Relaxed structures from a DFT study of the reaction N-Hf(NH2)2(NMe2)* + NH3 → N-Hf(NH2)3* + HNMe2 (co-reactant's ligand exchange; following N-H* + Hf(NMe2)4 → N-Hf(NMe2)3* + HNMe2 and then N-Hf(NMe2)3* + NH3 → N-Hf(NH2)(NMe2)2* + HNMe2 and then N-Hf(NH2)(NMe2)2* + NH3 → N-Hf(NH2)2(NMe2)* + HNMe2; the grafted Hf is bonded to one N, one NH and one NH2 of the surface) on β-Si3N4(0001) with 6.0 NH2 and 6.0 NH per nm²

They can include metastable forms and reference structures, such as a clean host or a free molecule. Learned potentials proposed many of the starting structures, and made any amorphous part.

A slab (C2H54HfN72Si45), relaxed in r2SCAN+rVV10 with the first 60 atoms held:
174
Lattice="13.1581 0 0 -6.5791 11.3953 0 0 0 27.5" pbc="T T F"
H 10.907 0.976 6
H 6.859 1.361 6
H 1.971 1.461 6
H 4.328 4.775 6
H 0.28 5.159 6
H 8.55 5.26 6
H -2.251 8.573 6
H 6.859 8.958 6
H 1.971 9.058 6
H 4.546 1.866 6.36
H -0.657 2.727 6.36
H 9.269 3.005 6.359
H -2.033 5.664 6.36
H 5.922 6.525 6.36
H 2.689 6.803 6.359
H 4.546 9.463 6.36
H -0.657 10.323 6.36
H -3.89 10.602 6.359
N 8.772 0 7.197
Si 10.487 0.212 7.197
Si 7.731 1.379 7.197
Si 1.52 2.207 7.197
N -0.203 2.392 7.197
N 4.609 2.426 7.197
N 8.752 2.779 7.197
N 2.193 3.798 7.197
Si 3.908 4.011 7.197
Si 1.152 5.177 7.197
Si 8.099 6.006 7.197
N -1.97 6.225 7.197
N 6.376 6.191 7.197
N 2.173 6.577 7.197
N -4.386 7.597 7.197
Si -2.672 7.809 7.197
Si 7.731 8.975 7.197
Si 1.52 9.804 7.197
N -0.203 9.989 7.197
N 4.609 10.023 7.197
N -4.406 10.375 7.197
N 4.386 0 8.649
N 10.985 1.02 8.649
N 1.97 1.372 8.649
N 6.783 1.406 8.649
Si 5.059 1.591 8.649
Si -1.152 2.42 8.649
Si 9.251 3.586 8.649
N -2.193 3.799 8.649
N 4.406 4.818 8.649
N 0.203 5.205 8.649
N 8.549 5.171 8.649
Si -1.52 5.389 8.649
Si 5.427 6.218 8.649
Si 2.672 7.384 8.649
N 4.386 7.597 8.649
N -2.173 8.617 8.649
N 1.97 8.969 8.649
N 6.782 9.003 8.649
Si 5.059 9.188 8.649
Si -1.152 10.017 8.649
Si -3.908 11.183 8.649
N 8.771 -0.001 10.125
Si 10.491 0.198 10.1
Si 7.74 1.389 10.101
Si 1.507 2.214 10.089
N -0.217 2.389 10.09
N 4.615 2.414 10.098
N 8.757 2.795 10.096
N 2.193 3.801 10.138
Si 3.914 4.004 10.104
Si 1.158 5.194 10.108
Si 8.085 6.008 10.102
N -1.958 6.211 10.099
N 6.359 6.189 10.094
N 2.181 6.594 10.097
N -4.386 7.598 10.129
Si -2.665 7.795 10.103
Si 7.737 8.987 10.103
Si 1.508 9.804 10.102
N -0.217 9.987 10.093
N 4.619 10.011 10.095
N -4.397 10.389 10.095
N 1.974 1.38 11.535
Si -1.174 2.406 11.542
N 10.979 1.006 11.551
N 6.797 1.409 11.556
Si 5.078 1.58 11.551
Si 9.245 3.609 11.556
N 4.399 4.811 11.557
N 0.223 5.21 11.562
N 8.536 5.183 11.556
Si -1.495 5.388 11.565
Si 5.415 6.213 11.556
Si 2.667 7.401 11.563
N -2.17 8.6 11.556
N 1.954 8.976 11.557
N 6.799 9.026 11.559
Si 5.077 9.191 11.56
Si -1.158 9.998 11.554
Si -3.903 11.193 11.553
N -2.187 11.389 11.647
N -2.193 3.801 11.651
N 4.386 7.604 11.652
N -0.158 2.396 12.912
N 4.563 2.457 12.922
N 8.742 2.737 12.938
N 6.433 6.242 12.927
N -1.997 6.259 12.946
N 2.166 6.529 12.943
N -0.153 10.009 12.936
N 4.571 10.064 12.94
N -4.41 10.349 12.949
Si 10.48 0.239 13.027
Si 7.729 1.365 13.016
Si 1.532 2.219 12.964
Si 3.923 4.04 13.037
Si 8.127 6.022 13.019
Si -2.671 7.826 13.025
Si 7.727 8.975 13.026
Si 1.543 9.803 13.025
Si 1.121 5.181 13.058
N 8.77 0.001 13.18
N 2.204 3.795 13.232
N -4.378 7.613 13.182
H 9.502 2.685 13.617
H -0.516 3.045 13.612
H 6.094 6.922 13.607
H 4.166 9.431 13.629
H -3.661 10.299 13.639
H -0.535 10.626 13.647
H -2.374 5.631 13.654
H 2.899 6.504 13.651
H 4.668 1.921 13.772
N 10.867 1.147 14.432
N 4.395 4.92 14.426
N 8.685 5.193 14.427
N -2.236 8.734 14.436
N 6.729 8.902 14.432
N 2.102 8.983 14.434
N 6.742 1.349 14.454
N 1.811 1.5 14.543
N 0.291 4.981 14.519
H 5.364 5.203 14.468
H 8.391 4.237 14.562
H 1.806 8.035 14.611
H -1.247 8.859 14.604
H 6.058 9.641 14.583
H 1.266 0.653 14.673
H 2.776 1.265 14.741
H 11.793 1.45 14.707
H 6.37 2.245 14.745
H -0.428 5.649 14.763
H 7.217 0.924 15.24
H 10.308 0.928 15.243
H 4.097 4.462 15.288
H 8.628 5.723 15.285
H -2.697 8.406 15.275
H 7.208 8.655 15.287
H 2.144 9.53 15.281
Hf 1.289 3.615 15.819
H 3.637 2.13 16.532
H -1.581 4.112 16.455
N -0.265 2.477 16.554
N 3.162 3.022 16.585
H 10.794 2.573 16.814
H 0.801 0.709 16.944
H 12.195 0.519 16.973
C -1.457 3.172 16.996
H 0.974 6.019 17.115
C -0.133 1.203 17.223
N 1.367 5.096 17.234
H 3.655 3.585 17.266
H -1.426 3.405 18.072
H 1.711 5.01 18.18
H -0.129 1.311 18.32

A slab (C2H57HfN73Si45), relaxed in r2SCAN+rVV10 with the first 60 atoms held:
178
Lattice="13.1581 0 0 -6.5791 11.3953 0 0 0 27.5" pbc="T T F"
H 10.907 0.976 6
H 6.859 1.361 6
H 1.971 1.461 6
H 4.328 4.775 6
H 0.28 5.159 6
H 8.55 5.26 6
H -2.251 8.573 6
H 6.859 8.958 6
H 1.971 9.058 6
H 4.546 1.866 6.36
H -0.657 2.727 6.36
H 9.269 3.005 6.359
H -2.033 5.664 6.36
H 5.922 6.525 6.36
H 2.689 6.803 6.359
H 4.546 9.463 6.36
H -0.657 10.323 6.36
H -3.89 10.602 6.359
N 8.772 0 7.197
Si 10.487 0.212 7.197
Si 7.731 1.379 7.197
Si 1.52 2.207 7.197
N -0.203 2.392 7.197
N 4.609 2.426 7.197
N 8.752 2.779 7.197
N 2.193 3.798 7.197
Si 3.908 4.011 7.197
Si 1.152 5.177 7.197
Si 8.099 6.006 7.197
N -1.97 6.225 7.197
N 6.376 6.191 7.197
N 2.173 6.577 7.197
N -4.386 7.597 7.197
Si -2.672 7.809 7.197
Si 7.731 8.975 7.197
Si 1.52 9.804 7.197
N -0.203 9.989 7.197
N 4.609 10.023 7.197
N -4.406 10.375 7.197
N 4.386 0 8.649
N 10.985 1.02 8.649
N 1.97 1.372 8.649
N 6.783 1.406 8.649
Si 5.059 1.591 8.649
Si -1.152 2.42 8.649
Si 9.251 3.586 8.649
N -2.193 3.799 8.649
N 4.406 4.818 8.649
N 0.203 5.205 8.649
N 8.549 5.171 8.649
Si -1.52 5.389 8.649
Si 5.427 6.218 8.649
Si 2.672 7.384 8.649
N 4.386 7.597 8.649
N -2.173 8.617 8.649
N 1.97 8.969 8.649
N 6.782 9.003 8.649
Si 5.059 9.188 8.649
Si -1.152 10.017 8.649
Si -3.908 11.183 8.649
N 8.772 0.001 10.135
Si 10.493 0.2 10.101
Si 7.736 1.39 10.104
Si 1.507 2.209 10.102
N -0.22 2.391 10.094
N 4.619 2.413 10.096
N 8.76 2.791 10.095
N 2.192 3.798 10.127
Si 3.913 3.998 10.104
Si 1.159 5.19 10.103
Si 8.083 6.006 10.101
N -1.966 6.211 10.091
N 6.36 6.188 10.097
N 2.181 6.591 10.092
N -4.387 7.597 10.135
Si -2.666 7.798 10.101
Si 7.738 8.988 10.103
Si 1.506 9.804 10.103
N -0.218 9.99 10.094
N 4.617 10.01 10.095
N -4.397 10.388 10.094
Si -1.5 5.386 11.548
N 4.387 0.004 11.649
N 10.992 1.003 11.559
N 1.948 1.373 11.554
N 6.797 1.425 11.562
Si 5.073 1.593 11.563
Si -1.161 2.412 11.554
Si 9.247 3.601 11.554
N 4.41 4.795 11.559
N 0.215 5.225 11.553
N 8.529 5.172 11.558
Si 5.412 6.198 11.558
Si 2.667 7.397 11.555
N 4.387 7.593 11.645
N -2.167 8.602 11.555
N 1.955 8.975 11.557
N 6.794 9.019 11.558
Si 5.074 9.177 11.553
Si -1.163 10.01 11.554
Si -3.911 11.2 11.556
N -2.194 3.799 11.652
N -0.16 2.431 12.937
N 4.56 2.456 12.946
N 8.76 2.722 12.941
N -2.052 6.248 12.919
N 6.419 6.213 12.942
N 2.179 6.521 12.932
N -0.155 10.026 12.934
N 4.552 10.036 12.936
N -4.396 10.316 12.935
Si 10.477 0.216 13.011
Si 7.722 1.361 13.027
Si 1.54 2.207 13.02
Si 3.888 4.028 13.031
Si 1.138 5.164 13.036
Si 8.111 6.015 13.011
Si -2.689 7.833 13.017
Si 7.721 8.964 13.022
Si 1.536 9.804 13.021
N 8.777 0.001 13.195
N 2.185 3.798 13.17
N 8.766 7.599 13.186
H 4.14 1.829 13.634
H 9.508 2.69 13.629
H -0.48 3.134 13.601
H -2.498 5.617 13.582
H 2.937 6.477 13.611
H 6.071 6.88 13.629
H 4.127 9.401 13.612
H -3.647 10.279 13.626
H -0.502 10.693 13.622
H -0.585 5.895 14.262
N 10.994 1.071 14.449
N 6.727 1.299 14.433
N 2.076 1.376 14.429
N 4.306 4.932 14.435
N 0.152 5.203 14.428
N 8.658 5.172 14.444
N -2.226 8.712 14.429
N 6.722 8.899 14.432
N 2.077 8.959 14.431
H 1.782 0.413 14.515
H 12.006 1.169 14.482
H 8.276 4.237 14.531
H 1.726 8.015 14.535
H -1.239 8.906 14.532
H 6.041 9.636 14.545
H 6.034 2.021 14.57
H 5.273 5.125 14.639
H 10.68 0.57 15.275
H 7.197 1.055 15.293
H 1.838 1.903 15.266
H 3.753 4.759 15.265
H 8.436 5.712 15.274
H -2.598 8.326 15.287
H 7.232 8.736 15.289
H 1.955 9.48 15.29
H 11.143 2.935 15.462
H -2.547 4.465 15.561
N -1.959 3.78 16.042
H 2.447 6.452 16.202
Hf 0.257 4.773 16.429
N 1.992 5.803 16.832
H 10.714 3.56 16.907
H 0.451 0.808 16.994
H -0.962 1.857 17.128
N 0.89 2.878 17.083
H 2.64 1.68 17.23
H 2.918 3.429 17.262
C 0.072 1.739 17.45
C 2.239 2.642 17.587
N -0.993 5.923 17.602
H 2.456 5.874 17.729
H -1.959 5.782 17.859
H -0.65 6.729 18.107
H 0.065 1.572 18.539
H 2.258 2.599 18.688

A slab (C2H57HfN73Si45), relaxed in r2SCAN+rVV10 with the first 60 atoms held:
178
Lattice="13.1581 0 0 -6.5791 11.3953 0 0 0 27.5" pbc="T T F"
H 10.907 0.976 6
H 6.859 1.361 6
H 1.971 1.461 6
H 4.328 4.775 6
H 0.28 5.159 6
H 8.55 5.26 6
H -2.251 8.573 6
H 6.859 8.958 6
H 1.971 9.058 6
H 4.546 1.866 6.36
H -0.657 2.727 6.36
H 9.269 3.005 6.359
H -2.033 5.664 6.36
H 5.922 6.525 6.36
H 2.689 6.803 6.359
H 4.546 9.463 6.36
H -0.657 10.323 6.36
H -3.89 10.602 6.359
N 8.772 0 7.197
Si 10.487 0.212 7.197
Si 7.731 1.379 7.197
Si 1.52 2.207 7.197
N -0.203 2.392 7.197
N 4.609 2.426 7.197
N 8.752 2.779 7.197
N 2.193 3.798 7.197
Si 3.908 4.011 7.197
Si 1.152 5.177 7.197
Si 8.099 6.006 7.197
N -1.97 6.225 7.197
N 6.376 6.191 7.197
N 2.173 6.577 7.197
N -4.386 7.597 7.197
Si -2.672 7.809 7.197
Si 7.731 8.975 7.197
Si 1.52 9.804 7.197
N -0.203 9.989 7.197
N 4.609 10.023 7.197
N -4.406 10.375 7.197
N 4.386 0 8.649
N 10.985 1.02 8.649
N 1.97 1.372 8.649
N 6.783 1.406 8.649
Si 5.059 1.591 8.649
Si -1.152 2.42 8.649
Si 9.251 3.586 8.649
N -2.193 3.799 8.649
N 4.406 4.818 8.649
N 0.203 5.205 8.649
N 8.549 5.171 8.649
Si -1.52 5.389 8.649
Si 5.427 6.218 8.649
Si 2.672 7.384 8.649
N 4.386 7.597 8.649
N -2.173 8.617 8.649
N 1.97 8.969 8.649
N 6.782 9.003 8.649
Si 5.059 9.188 8.649
Si -1.152 10.017 8.649
Si -3.908 11.183 8.649
N 8.772 0.001 10.132
Si 10.493 0.202 10.102
Si 7.737 1.391 10.102
Si 1.505 2.208 10.104
N -0.22 2.393 10.096
N 4.618 2.413 10.094
N 8.759 2.793 10.095
N 2.193 3.799 10.13
Si 3.913 3.999 10.101
Si 1.157 5.188 10.107
Si 8.085 6.005 10.102
N -1.963 6.209 10.095
N 6.361 6.191 10.094
N 2.183 6.589 10.092
N -4.386 7.595 10.132
Si -2.665 7.795 10.101
Si 7.739 8.986 10.101
Si 1.506 9.805 10.1
N -0.219 9.987 10.093
N 4.617 10.011 10.094
N -4.4 10.388 10.094
Si 2.673 7.4 11.546
N 10.99 1.001 11.559
N 1.946 1.376 11.557
N 6.794 1.419 11.557
Si 5.073 1.58 11.552
Si -1.164 2.41 11.559
Si 9.245 3.602 11.557
N 4.417 4.8 11.558
N 0.22 5.227 11.564
N 8.522 5.173 11.56
Si -1.5 5.386 11.557
Si 5.418 6.208 11.554
N 4.391 7.599 11.642
N -2.169 8.596 11.556
N 1.955 8.973 11.553
N 6.796 9.018 11.557
Si 5.078 9.185 11.553
Si -1.169 10.004 11.551
Si -3.918 11.2 11.556
N -2.197 11.392 11.64
N -2.194 3.799 11.651
N -0.159 2.421 12.941
N 4.552 2.435 12.934
N 8.755 2.719 12.938
N -2.041 6.244 12.936
N 6.412 6.224 12.947
N 2.201 6.514 12.922
N -0.161 10.023 12.929
N 4.557 10.044 12.937
N -4.407 10.325 12.938
Si 10.477 0.223 13.021
Si 7.721 1.359 13.02
Si 1.537 2.206 13.029
Si 3.891 4.009 13.007
Si 1.148 5.166 13.044
Si 8.109 6.008 13.023
Si -2.69 7.826 13.019
Si 7.722 8.966 13.021
Si 1.531 9.807 13.01
N 2.194 3.796 13.167
N 8.764 7.598 13.185
N 2.194 11.391 13.189
H 4.106 1.803 13.602
H 9.508 2.68 13.623
H -0.51 3.072 13.641
H -2.492 5.611 13.599
H 2.93 6.536 13.628
H 6.089 6.926 13.614
H 4.169 9.409 13.632
H -3.661 10.298 13.632
H -0.504 10.692 13.617
H -0.588 5.855 14.301
N 10.928 1.112 14.438
N 6.72 1.288 14.426
N 2.105 1.404 14.442
N 8.675 5.173 14.424
N -2.242 8.725 14.424
N 2.03 8.939 14.434
N 6.72 8.896 14.431
H 6.025 2.012 14.539
N 4.388 4.826 14.474
H 5.372 5.079 14.461
N 0.204 5.228 14.465
H 1.597 8.023 14.491
H 1.785 0.463 14.619
H 11.916 1.273 14.582
H 8.379 4.22 14.568
H -1.258 8.914 14.554
H 6.075 9.66 14.574
H 4.227 4.178 15.242
H 10.501 0.762 15.286
H 7.212 1.102 15.288
H 2.061 1.986 15.276
H 8.668 5.703 15.284
H -2.657 8.383 15.28
H 7.228 8.687 15.28
H 1.833 9.474 15.272
H 3.134 5.852 15.724
H -1.725 3.103 15.84
H 2.267 7.113 16.306
Hf 0.428 4.771 16.454
N 2.473 6.132 16.461
N -1.192 3.511 16.598
H -2.101 6.291 16.69
N 1.87 3.421 17.109
H 2.983 6.087 17.337
H 2.836 3.586 17.358
H -1.628 7.843 17.415
H 1.609 2.515 17.477
H -1.645 3.25 17.465
C -1.616 6.749 17.556
N -0.269 6.246 17.71
H -2.242 6.531 18.437
H 0.521 7.936 18.721
C 0.387 6.848 18.844
H 1.373 6.406 19.008
H -0.185 6.705 19.774

A slab (C2H57HfN73Si45), relaxed in r2SCAN+rVV10 with the first 60 atoms held:
178
Lattice="13.1581 0 0 -6.5791 11.3953 0 0 0 27.5" pbc="T T F"
H 10.907 0.976 6
H 6.859 1.361 6
H 1.971 1.461 6
H 4.328 4.775 6
H 0.28 5.159 6
H 8.55 5.26 6
H -2.251 8.573 6
H 6.859 8.958 6
H 1.971 9.058 6
H 4.546 1.866 6.36
H -0.657 2.727 6.36
H 9.268 3.005 6.359
H -2.033 5.664 6.36
H 5.922 6.525 6.36
H 2.69 6.803 6.359
H 4.546 9.463 6.36
H -0.657 10.323 6.36
H -3.89 10.602 6.359
N 8.772 0 7.197
Si 10.487 0.212 7.197
Si 7.731 1.378 7.197
Si 1.52 2.207 7.197
N -0.203 2.392 7.197
N 4.609 2.426 7.197
N 8.752 2.779 7.197
N 2.193 3.798 7.197
Si 3.908 4.011 7.197
Si 1.152 5.177 7.197
Si 8.099 6.006 7.197
N -1.97 6.225 7.197
N 6.376 6.19 7.197
N 2.173 6.577 7.197
N -4.386 7.597 7.197
Si -2.672 7.809 7.197
Si 7.731 8.975 7.197
Si 1.52 9.804 7.197
N -0.203 9.989 7.197
N 4.609 10.023 7.197
N -4.406 10.375 7.197
N 4.386 0 8.649
N 10.985 1.02 8.649
N 1.97 1.372 8.649
N 6.782 1.406 8.649
Si 5.059 1.591 8.649
Si -1.152 2.42 8.649
Si 9.251 3.586 8.649
N -2.193 3.798 8.649
N 4.406 4.818 8.649
N 0.203 5.205 8.649
N 8.549 5.171 8.649
Si -1.52 5.39 8.649
Si 5.427 6.218 8.649
Si 2.672 7.384 8.649
N 4.386 7.597 8.649
N -2.173 8.617 8.649
N 1.97 8.969 8.649
N 6.782 9.003 8.649
Si 5.059 9.188 8.649
Si -1.152 10.017 8.649
Si -3.908 11.183 8.649
Si 10.49 0.196 10.098
Si 7.739 1.389 10.1
Si 1.509 2.214 10.096
N -0.216 2.389 10.087
N 4.615 2.411 10.099
N 8.755 2.794 10.093
N 2.195 3.801 10.127
Si 3.915 4.001 10.103
Si 1.159 5.192 10.109
Si 8.084 6.011 10.1
N -1.956 6.215 10.097
N 6.361 6.195 10.093
N 2.181 6.593 10.098
N -4.384 7.6 10.13
Si -2.664 7.797 10.104
Si 7.737 8.987 10.104
Si 1.506 9.802 10.104
N -0.22 9.989 10.097
N 4.617 10.008 10.096
N -4.398 10.391 10.099
N 2.191 11.393 10.127
N 10.981 1.004 11.547
Si -1.179 2.41 11.531
Si 9.248 3.614 11.546
N 1.96 1.383 11.554
N 6.796 1.414 11.558
Si 5.075 1.584 11.557
N -2.194 3.805 11.632
N 4.419 4.798 11.552
N 0.224 5.213 11.565
N 8.534 5.184 11.554
Si -1.491 5.387 11.559
Si 5.417 6.21 11.556
Si 2.662 7.397 11.567
N -2.17 8.602 11.562
N 1.95 8.975 11.56
N 6.798 9.018 11.561
Si 5.076 9.183 11.56
Si -1.164 10.005 11.557
Si -3.915 11.201 11.56
N 4.383 7.597 11.654
N -2.194 11.394 11.658
N -0.18 2.418 12.905
N 4.576 2.452 12.942
N 8.764 2.735 12.926
N -2.003 6.248 12.942
N 6.433 6.235 12.929
N -0.157 10.018 12.94
N 4.57 10.057 12.94
N -4.431 10.354 12.949
Si 10.484 0.234 13.019
Si 7.743 1.373 13.005
Si 1.509 2.232 12.989
Si 3.918 4.035 13.027
Si 8.125 6.019 13.018
N 2.159 6.53 12.952
Si -2.673 7.817 13.022
Si 7.723 8.971 13.03
Si 1.541 9.807 13.025
Si 1.135 5.161 13.059
N 8.773 0.003 13.178
N 2.214 3.792 13.164
N -4.378 7.611 13.187
H 9.526 2.68 13.602
H -0.538 3.086 13.586
H -2.391 5.619 13.643
H 2.912 6.483 13.64
H 6.085 6.902 13.617
H 4.162 9.428 13.631
H 4.385 1.837 13.726
H -3.751 10.412 13.699
H -0.522 10.644 13.65
N 10.872 1.14 14.429
N 4.358 4.938 14.416
N 8.684 5.186 14.426
N 6.73 8.895 14.44
N 2.093 8.984 14.436
N 6.79 1.399 14.47
H 8.388 4.228 14.547
N 0.301 4.954 14.527
H 5.333 5.179 14.516
N -2.189 8.665 14.468
N 1.692 1.55 14.591
H 6.285 2.27 14.597
H 1.803 8.028 14.581
H -1.182 8.743 14.561
H 6.06 9.635 14.591
H 1.079 0.745 14.694
H 11.805 1.431 14.682
H -0.432 5.613 14.759
H 2.616 1.224 14.902
H 10.35 0.867 15.249
H 7.397 1.253 15.27
H 3.966 4.543 15.273
H 8.592 5.709 15.286
H -2.558 8.188 15.284
H 7.216 8.655 15.293
H 2.061 9.521 15.291
H -2.418 10.602 15.342
H 5.158 0.493 15.413
N 4.212 0.183 15.643
Hf 1.051 3.607 15.987
H 3.625 2.487 16.295
N 3.012 3.235 16.589
H 4.118 0.192 16.653
H -1.866 3.83 16.727
N -0.376 2.35 16.763
H 12.313 0.287 16.91
H 10.676 2.186 16.935
H 0.877 0.691 17.05
C 11.501 2.867 17.196
C -0.13 1.032 17.301
H 3.413 3.693 17.395
H 0.965 5.978 17.378
N 0.746 4.993 17.46
H -1.692 3.011 18.288
H -0.22 1.014 18.398
H 0.518 4.798 18.425

A slab (H50HfN72Si45), relaxed in r2SCAN+rVV10 with the first 60 atoms held:
168
Lattice="13.1581 0 0 -6.5791 11.3953 0 0 0 27.5" pbc="T T F"
H 10.907 0.976 6
H 6.859 1.361 6
H 1.971 1.461 6
H 4.328 4.775 6
H 0.28 5.159 6
H 8.55 5.26 6
H -2.251 8.573 6
H 6.859 8.958 6
H 1.971 9.058 6
H 4.546 1.866 6.36
H -0.657 2.727 6.36
H 9.269 3.005 6.359
H -2.033 5.664 6.36
H 5.922 6.525 6.36
H 2.689 6.803 6.359
H 4.546 9.463 6.36
H -0.657 10.323 6.36
H -3.89 10.602 6.359
N 8.772 0 7.197
Si 10.487 0.212 7.197
Si 7.731 1.379 7.197
Si 1.52 2.207 7.197
N -0.203 2.392 7.197
N 4.609 2.426 7.197
N 8.752 2.779 7.197
N 2.193 3.798 7.197
Si 3.908 4.011 7.197
Si 1.152 5.177 7.197
Si 8.099 6.006 7.197
N -1.97 6.225 7.197
N 6.376 6.191 7.197
N 2.173 6.577 7.197
N -4.386 7.597 7.197
Si -2.672 7.809 7.197
Si 7.731 8.975 7.197
Si 1.52 9.804 7.197
N -0.203 9.989 7.197
N 4.609 10.023 7.197
N -4.406 10.375 7.197
N 4.386 0 8.649
N 10.985 1.02 8.649
N 1.97 1.372 8.649
N 6.783 1.406 8.649
Si 5.059 1.591 8.649
Si -1.152 2.42 8.649
Si 9.251 3.586 8.649
N -2.193 3.799 8.649
N 4.406 4.818 8.649
N 0.203 5.205 8.649
N 8.549 5.171 8.649
Si -1.52 5.389 8.649
Si 5.427 6.218 8.649
Si 2.672 7.384 8.649
N 4.386 7.597 8.649
N -2.173 8.617 8.649
N 1.97 8.969 8.649
N 6.782 9.003 8.649
Si 5.059 9.188 8.649
Si -1.152 10.017 8.649
Si -3.908 11.183 8.649
Si 10.491 0.198 10.1
Si 7.74 1.388 10.1
Si 1.508 2.213 10.09
N -0.217 2.388 10.091
N 4.612 2.414 10.097
N 8.757 2.795 10.095
N 2.192 3.801 10.133
Si 3.912 4.005 10.101
Si 1.157 5.193 10.111
Si 8.086 6.009 10.1
N -1.957 6.21 10.1
N 6.361 6.194 10.092
N 2.18 6.593 10.097
N -4.386 7.599 10.129
Si -2.664 7.795 10.103
Si 7.737 8.988 10.103
Si 1.508 9.803 10.102
N -0.217 9.987 10.093
N 4.619 10.011 10.095
N -4.397 10.39 10.096
N 2.193 11.394 10.123
N 1.974 1.381 11.54
Si 5.076 1.581 11.549
Si -1.172 2.404 11.544
N 4.402 4.814 11.547
N 10.977 1.005 11.552
N 6.795 1.406 11.553
Si 9.246 3.609 11.555
N 0.224 5.21 11.569
N 8.539 5.184 11.554
Si -1.493 5.387 11.567
Si 5.416 6.215 11.553
Si 2.664 7.4 11.564
N -2.169 8.599 11.556
N 1.951 8.975 11.557
N 6.799 9.028 11.561
Si 5.077 9.192 11.562
Si -1.16 10 11.553
Si -3.905 11.195 11.556
N -2.188 11.389 11.647
N -2.192 3.799 11.654
N 4.385 7.605 11.654
N -0.156 2.389 12.916
N 4.574 2.463 12.921
N 8.737 2.739 12.936
N 6.436 6.241 12.922
N 2.162 6.534 12.949
N -0.157 10.009 12.937
N 4.57 10.066 12.943
Si 10.474 0.24 13.027
Si 7.727 1.366 13.01
Si 1.538 2.23 12.968
Si 3.928 4.045 13.029
Si 8.128 6.023 13.015
N -1.994 6.257 12.951
Si -2.669 7.826 13.026
Si 7.728 8.975 13.026
Si 1.538 9.803 13.022
N -4.412 10.354 12.955
Si 1.131 5.173 13.065
N 8.763 -0.001 13.173
N 2.216 3.799 13.194
N -4.376 7.615 13.182
H 9.499 2.681 13.613
H -0.523 3.035 13.613
H 2.907 6.499 13.645
H 6.09 6.91 13.608
H 4.159 9.432 13.629
H -3.659 10.299 13.64
H -0.543 10.621 13.649
H -2.387 5.63 13.652
H 4.722 1.936 13.771
N 10.837 1.151 14.434
N 4.389 4.932 14.415
N 8.687 5.195 14.424
N -2.235 8.734 14.437
N 6.729 8.899 14.432
N 2.098 8.986 14.433
N 6.744 1.359 14.455
N 0.313 4.962 14.538
H 5.362 5.189 14.489
N 1.823 1.532 14.561
H 8.394 4.239 14.56
H 1.798 8.037 14.602
H -1.245 8.855 14.602
H 6.051 9.632 14.577
H 1.336 0.647 14.678
H 11.75 1.458 14.743
H 2.799 1.356 14.769
H 6.414 2.268 14.757
H -0.453 5.582 14.766
H 7.215 0.912 15.232
H 10.251 0.953 15.231
H 4.023 4.522 15.279
H 8.639 5.726 15.281
H -2.693 8.398 15.274
H 7.205 8.651 15.288
H 2.12 9.533 15.281
Hf 1.136 3.564 15.911
N -0.228 2.163 16.547
H 3.713 2.488 16.468
H -0.084 1.163 16.589
N 3.103 3.286 16.587
H -0.986 2.404 17.171
H 0.552 5.837 17.315
H 3.42 3.791 17.404
N 0.691 4.843 17.436
H 0.676 4.633 18.424
